Relaxed structures: Fm-3m LiBr(100) on I41/amd TiO2(112)

2 cells of LiBr(100) on 1 of TiO2(112), with [010] along [1-10]; the film is strained by +0.3% and −1.6% in the plane and +0.7% along its normal. The learned potential PET-MAD placed the film on the substrate, for up to three pairs of terminations. DFT then relaxed up to 6 Å on each side of the interface, with the rest of the substrate held and the rest of the film rigid, and the same atoms of each slab alone.

The interface (14 Br, 14 Li, 32 O and 16 Ti atoms), relaxed in r2SCAN+rVV10:
76
Lattice="5.3533 0 0 0 5.4594 0 0 0 50.4" pbc="T T F"
O 5.276 2.22 7.07
O 4.09 4.95 7.072
Ti 4.228 1.005 8.057
Ti 5.136 3.733 8.057
O 0.067 0.151 9.051
O 3.947 2.88 9.052
O 2.679 0.786 9.312
O 1.334 3.515 9.314
Ti 2.595 2.453 10.339
Ti 1.419 5.182 10.336
O 1.326 1.464 11.305
O 2.688 4.193 11.306
O 3.99 2.121 11.69
O 0.023 4.851 11.688
Ti 0 1.102 12.651
Ti 4.015 3.832 12.651
O 4.015 0.102 13.624
O 0 2.831 13.624
O 1.338 0.79 14.011
O 2.677 3.52 14.011
Ti 1.338 2.519 14.984
Ti 2.677 5.249 14.984
O 2.677 1.519 15.957
O 1.338 4.249 15.957
O 0 2.208 16.344
O 4.015 4.937 16.344
Ti 4.015 1.207 17.317
Ti 0 3.937 17.317
O 0 0.207 18.29
O 4.015 2.937 18.29
O 2.677 0.895 18.677
O 1.338 3.625 18.677
Ti 2.677 2.625 19.649
Ti 1.338 5.354 19.649
O 1.312 1.621 20.605
O 2.703 4.351 20.605
O 4.001 2.279 21.009
O 0.014 5.008 21.009
Ti 5.306 1.302 21.973
Ti 4.062 4.031 21.973
O 4.072 0.232 23.014
O 5.296 2.962 23.014
O 1.351 0.973 23.241
O 2.664 3.702 23.24
Ti 2.542 0.104 24.257
Ti 1.474 2.834 24.257
O 2.788 1.712 25.093
O 1.229 4.442 25.094
Br 0.495 1.943 26.937
Li 3.275 1.961 26.937
Li 0.742 4.69 26.938
Br 3.521 4.673 26.936
Li 0.643 1.988 29.696
Br 3.318 1.978 29.682
Br 0.699 4.707 29.681
Li 3.374 4.718 29.696
Br 0.673 1.978 32.417
Li 3.349 1.978 32.417
Li 0.673 4.708 32.417
Br 3.349 4.708 32.417
Li 0.673 1.978 35.156
Br 3.349 1.978 35.156
Br 0.673 4.708 35.156
Li 3.349 4.708 35.156
Br 0.673 1.978 37.895
Li 3.349 1.978 37.895
Li 0.673 4.708 37.895
Br 3.349 4.708 37.895
Br 3.354 1.976 40.589
Br 0.677 4.706 40.589
Li 0.685 1.986 40.676
Li 3.362 4.715 40.676
Li 3.346 1.982 43.154
Li 0.67 4.712 43.154
Br 0.67 1.977 43.393
Br 3.347 4.707 43.393

The strained slab of Fm-3m LiBr(100) alone (14 Br and 14 Li atoms), relaxed in r2SCAN+rVV10:
28
Lattice="5.3533 0 0 0 5.4594 0 0 0 30.24" pbc="T T F"
Br 0.675 1.986 6.884
Br 3.351 4.715 6.884
Li 3.35 1.988 7.123
Li 0.673 4.717 7.123
Li 0.674 1.988 9.6
Li 3.351 4.718 9.6
Br 3.351 1.986 9.688
Br 0.675 4.716 9.688
Br 0.673 1.988 12.381
Li 3.35 1.988 12.381
Li 0.673 4.717 12.381
Br 3.35 4.717 12.381
Li 0.673 1.988 15.12
Br 3.35 1.988 15.12
Br 0.673 4.717 15.12
Li 3.35 4.717 15.12
Br 0.673 1.988 17.859
Li 3.35 1.988 17.859
Li 0.673 4.717 17.859
Br 3.35 4.717 17.859
Li 0.686 1.995 20.639
Br 3.355 1.985 20.552
Br 0.678 4.715 20.552
Li 3.362 4.724 20.639
Li 3.347 1.991 23.118
Li 0.67 4.721 23.118
Br 0.671 1.986 23.357
Br 3.347 4.716 23.357
